Relaxed structures: Bi(0001) on Al-ended Nb2AlC(0001) (211 MAX structure)

The metal film is strained to fit the substrate, and the learned potential PET-MAD placed it. DFT then relaxed the substrate's upper half and the film's two nearest planes, with the rest of the film rigid.

The substrate's slab alone (30 Al, 30 C and 60 Nb atoms), relaxed in r2SCAN+rVV10:
120
Lattice="-7.7474 2.6838 0 -7.7474 -13.4189 0 0 0 34.8244" pbc="T T F"
Nb -10.845 -11.628 5.5
Nb -7.746 -11.628 5.5
Nb -12.394 -8.944 5.5
Nb -9.296 -8.944 5.5
Nb -6.197 -8.944 5.5
Nb -10.845 -6.26 5.5
Nb -7.746 -6.26 5.5
Nb -4.647 -6.26 5.5
Nb -9.296 -3.577 5.5
Nb -6.197 -3.577 5.5
Nb -3.098 -3.577 5.5
Nb -7.746 -0.893 5.5
Nb -4.647 -0.893 5.5
Nb -1.548 -0.893 5.5
Nb -6.197 1.791 5.5
C -7.746 -13.417 6.677
C -12.395 -10.733 6.677
C -9.296 -10.733 6.677
C -6.197 -10.733 6.677
C -10.845 -8.05 6.677
C -7.746 -8.05 6.677
C -4.647 -8.05 6.677
C -9.296 -5.366 6.677
C -6.197 -5.366 6.677
C -3.098 -5.366 6.677
C -7.746 -2.682 6.677
C -4.647 -2.682 6.677
C -1.548 -2.682 6.677
C -6.197 0.002 6.677
C -3.098 0.002 6.677
Nb -9.296 -12.523 7.939
Nb -13.945 -9.839 7.939
Nb -10.846 -9.839 7.939
Nb -7.747 -9.839 7.939
Nb -12.395 -7.155 7.939
Nb -9.296 -7.155 7.939
Nb -6.197 -7.155 7.939
Nb -10.846 -4.471 7.939
Nb -7.747 -4.471 7.939
Nb -4.648 -4.471 7.939
Nb -9.296 -1.787 7.939
Nb -6.197 -1.787 7.939
Nb -3.099 -1.787 7.939
Nb -7.747 0.896 7.939
Nb -4.648 0.896 7.939
Al -10.846 -11.63 10.19
Al -7.747 -11.63 10.19
Al -12.396 -8.946 10.19
Al -9.297 -8.946 10.19
Al -6.198 -8.946 10.19
Al -10.846 -6.262 10.19
Al -7.747 -6.262 10.19
Al -4.648 -6.262 10.19
Al -9.297 -3.578 10.19
Al -6.198 -3.578 10.19
Al -3.099 -3.578 10.19
Al -7.747 -0.895 10.19
Al -4.648 -0.895 10.19
Al -1.55 -0.895 10.19
Al -6.198 1.789 10.19
Nb -9.298 -12.523 12.419
Nb -13.946 -9.84 12.416
Nb -10.846 -9.841 12.419
Nb -7.748 -9.839 12.416
Nb -12.394 -7.155 12.414
Nb -9.296 -7.155 12.419
Nb -6.198 -7.154 12.416
Nb -10.846 -4.473 12.419
Nb -7.748 -4.473 12.419
Nb -4.649 -4.473 12.418
Nb -9.297 -1.79 12.416
Nb -6.199 -1.789 12.414
Nb -3.1 -1.788 12.418
Nb -7.747 0.896 12.414
Nb -4.647 0.895 12.416
C -7.747 -13.417 13.662
C -12.393 -10.736 13.664
C -9.3 -10.735 13.666
C -6.198 -10.734 13.658
C -10.844 -8.051 13.663
C -7.745 -8.049 13.664
C -12.393 -5.366 13.662
C -9.296 -5.369 13.669
C -6.197 -5.366 13.667
C -3.099 -5.367 13.664
C -7.749 -2.682 13.664
C -4.649 -2.684 13.662
C -9.296 0 13.66
C -6.197 0 13.661
C -3.097 0 13.666
Nb -10.847 -11.631 14.924
Nb -7.748 -11.627 14.915
Nb -12.395 -8.945 14.907
Nb -9.295 -8.946 14.915
Nb -6.195 -8.944 14.903
Nb -10.846 -6.265 14.918
Nb -7.747 -6.26 14.921
Nb -4.648 -6.261 14.915
Nb -9.3 -3.579 14.914
Nb -6.197 -3.574 14.915
Nb -3.098 -3.577 14.912
Nb -7.748 -0.891 14.91
Nb -4.647 -0.895 14.913
Nb -1.547 -0.896 14.913
Nb -6.196 1.793 14.911
Al -9.292 -12.539 17.132
Al -13.941 -9.8 17.115
Al -10.842 -9.838 17.118
Al -7.706 -9.812 17.118
Al -12.418 -7.163 17.115
Al -9.275 -7.163 17.133
Al -6.2 -7.173 17.115
Al -10.871 -4.5 17.13
Al -4.653 -4.463 17.121
Al -7.75 -4.434 17.13
Al -9.284 -1.8 17.11
Al -6.216 -1.754 17.119
Al -3.09 -1.804 17.121
Al -7.715 0.897 17.129
Al -4.693 0.862 17.122

The substrate's slab alone (30 Al, 30 C and 60 Nb atoms), relaxed in r2SCAN+rVV10:
120
Lattice="-7.7474 2.6838 0 -7.7474 -13.4189 0 0 0 34.8244" pbc="T T F"
Nb -10.845 -11.628 5.5
Nb -7.746 -11.628 5.5
Nb -12.394 -8.944 5.5
Nb -9.296 -8.944 5.5
Nb -6.197 -8.944 5.5
Nb -10.845 -6.26 5.5
Nb -7.746 -6.26 5.5
Nb -4.647 -6.26 5.5
Nb -9.296 -3.577 5.5
Nb -6.197 -3.577 5.5
Nb -3.098 -3.577 5.5
Nb -7.746 -0.893 5.5
Nb -4.647 -0.893 5.5
Nb -1.548 -0.893 5.5
Nb -6.197 1.791 5.5
C -7.746 -13.417 6.677
C -12.395 -10.733 6.677
C -9.296 -10.733 6.677
C -6.197 -10.733 6.677
C -10.845 -8.05 6.677
C -7.746 -8.05 6.677
C -4.647 -8.05 6.677
C -9.296 -5.366 6.677
C -6.197 -5.366 6.677
C -3.098 -5.366 6.677
C -7.746 -2.682 6.677
C -4.647 -2.682 6.677
C -1.548 -2.682 6.677
C -6.197 0.002 6.677
C -3.098 0.002 6.677
Nb -9.296 -12.523 7.939
Nb -13.945 -9.839 7.939
Nb -10.846 -9.839 7.939
Nb -7.747 -9.839 7.939
Nb -12.395 -7.155 7.939
Nb -9.296 -7.155 7.939
Nb -6.197 -7.155 7.939
Nb -10.846 -4.471 7.939
Nb -7.747 -4.471 7.939
Nb -4.648 -4.471 7.939
Nb -9.296 -1.787 7.939
Nb -6.197 -1.787 7.939
Nb -3.099 -1.787 7.939
Nb -7.747 0.896 7.939
Nb -4.648 0.896 7.939
Al -10.846 -11.63 10.19
Al -7.747 -11.63 10.19
Al -12.396 -8.946 10.19
Al -9.297 -8.946 10.19
Al -6.198 -8.946 10.19
Al -10.846 -6.262 10.19
Al -7.747 -6.262 10.19
Al -4.648 -6.262 10.19
Al -9.297 -3.578 10.19
Al -6.198 -3.578 10.19
Al -3.099 -3.578 10.19
Al -7.747 -0.895 10.19
Al -4.648 -0.895 10.19
Al -1.55 -0.895 10.19
Al -6.198 1.789 10.19
Nb -9.297 -12.524 12.423
Nb -13.945 -9.841 12.423
Nb -10.846 -9.841 12.423
Nb -7.747 -9.841 12.423
Nb -12.396 -7.157 12.423
Nb -9.297 -7.157 12.423
Nb -6.198 -7.157 12.423
Nb -10.846 -4.473 12.423
Nb -7.747 -4.473 12.423
Nb -4.648 -4.473 12.423
Nb -9.297 -1.789 12.423
Nb -6.198 -1.789 12.423
Nb -3.099 -1.789 12.423
Nb -7.747 0.895 12.423
Nb -4.648 0.895 12.423
C -12.395 -10.736 13.669
C -9.296 -10.736 13.669
C -13.944 -8.052 13.669
C -10.845 -8.052 13.669
C -7.746 -8.052 13.669
C -12.395 -5.368 13.669
C -9.296 -5.368 13.669
C -6.197 -5.368 13.669
C -10.845 -2.684 13.669
C -7.746 -2.684 13.669
C -4.647 -2.684 13.669
C -9.296 -0.001 13.669
C -6.197 -0.001 13.669
C -3.098 -0.001 13.669
C -7.746 2.683 13.669
Nb -10.844 -11.631 14.922
Nb -7.745 -11.631 14.922
Nb -12.393 -8.947 14.922
Nb -9.294 -8.947 14.922
Nb -6.195 -8.947 14.922
Nb -10.844 -6.263 14.922
Nb -7.745 -6.263 14.922
Nb -4.646 -6.263 14.922
Nb -9.294 -3.58 14.922
Nb -6.195 -3.58 14.922
Nb -3.096 -3.58 14.922
Nb -7.745 -0.896 14.922
Nb -4.646 -0.896 14.922
Nb -1.547 -0.896 14.922
Nb -6.195 1.788 14.922
Al -9.297 -12.525 17.129
Al -13.945 -9.841 17.129
Al -10.846 -9.841 17.129
Al -7.747 -9.841 17.129
Al -12.396 -7.157 17.129
Al -9.297 -7.157 17.129
Al -6.198 -7.157 17.129
Al -10.846 -4.473 17.129
Al -7.747 -4.473 17.129
Al -4.648 -4.473 17.129
Al -9.297 -1.789 17.129
Al -6.198 -1.789 17.129
Al -3.099 -1.789 17.129
Al -7.747 0.894 17.129
Al -4.648 0.894 17.129

The strained film alone (42 Bi atoms), relaxed in r2SCAN+rVV10:
42
Lattice="-7.7474 2.6838 0 -7.7474 -13.4189 0 0 0 34.8244" pbc="T T F"
Bi -14.782 -10.033 19.298
Bi -10.355 -9.266 19.298
Bi -5.928 -8.499 19.298
Bi -9.248 -5.048 19.298
Bi -4.821 -4.281 19.298
Bi -8.141 -0.831 19.298
Bi -3.714 -0.064 19.298
Bi -12.271 -10.976 20.897
Bi -7.844 -10.209 20.897
Bi -11.164 -6.759 20.897
Bi -6.737 -5.992 20.897
Bi -10.057 -2.542 20.897
Bi -5.63 -1.775 20.897
Bi -1.203 -1.008 20.897
Bi -9.954 -11.932 23.388
Bi -13.274 -8.481 23.388
Bi -8.847 -7.714 23.388
Bi -4.42 -6.948 23.388
Bi -7.74 -3.497 23.388
Bi -3.313 -2.73 23.388
Bi -6.633 0.72 23.388
Bi -15.119 -10.143 25.001
Bi -10.692 -9.376 25.001
Bi -6.264 -8.609 25.001
Bi -9.585 -5.158 25.001
Bi -5.158 -4.392 25.001
Bi -8.478 -0.941 25.001
Bi -4.051 -0.174 25.001
Bi -12.536 -11.037 27.399
Bi -8.109 -10.27 27.399
Bi -11.429 -6.82 27.399
Bi -7.002 -6.053 27.399
Bi -10.323 -2.602 27.399
Bi -5.895 -1.836 27.399
Bi -1.468 -1.069 27.399
Bi -9.954 -11.932 29.012
Bi -13.274 -8.481 29.012
Bi -8.847 -7.714 29.012
Bi -4.42 -6.948 29.012
Bi -7.74 -3.497 29.012
Bi -3.313 -2.73 29.012
Bi -6.633 0.72 29.012
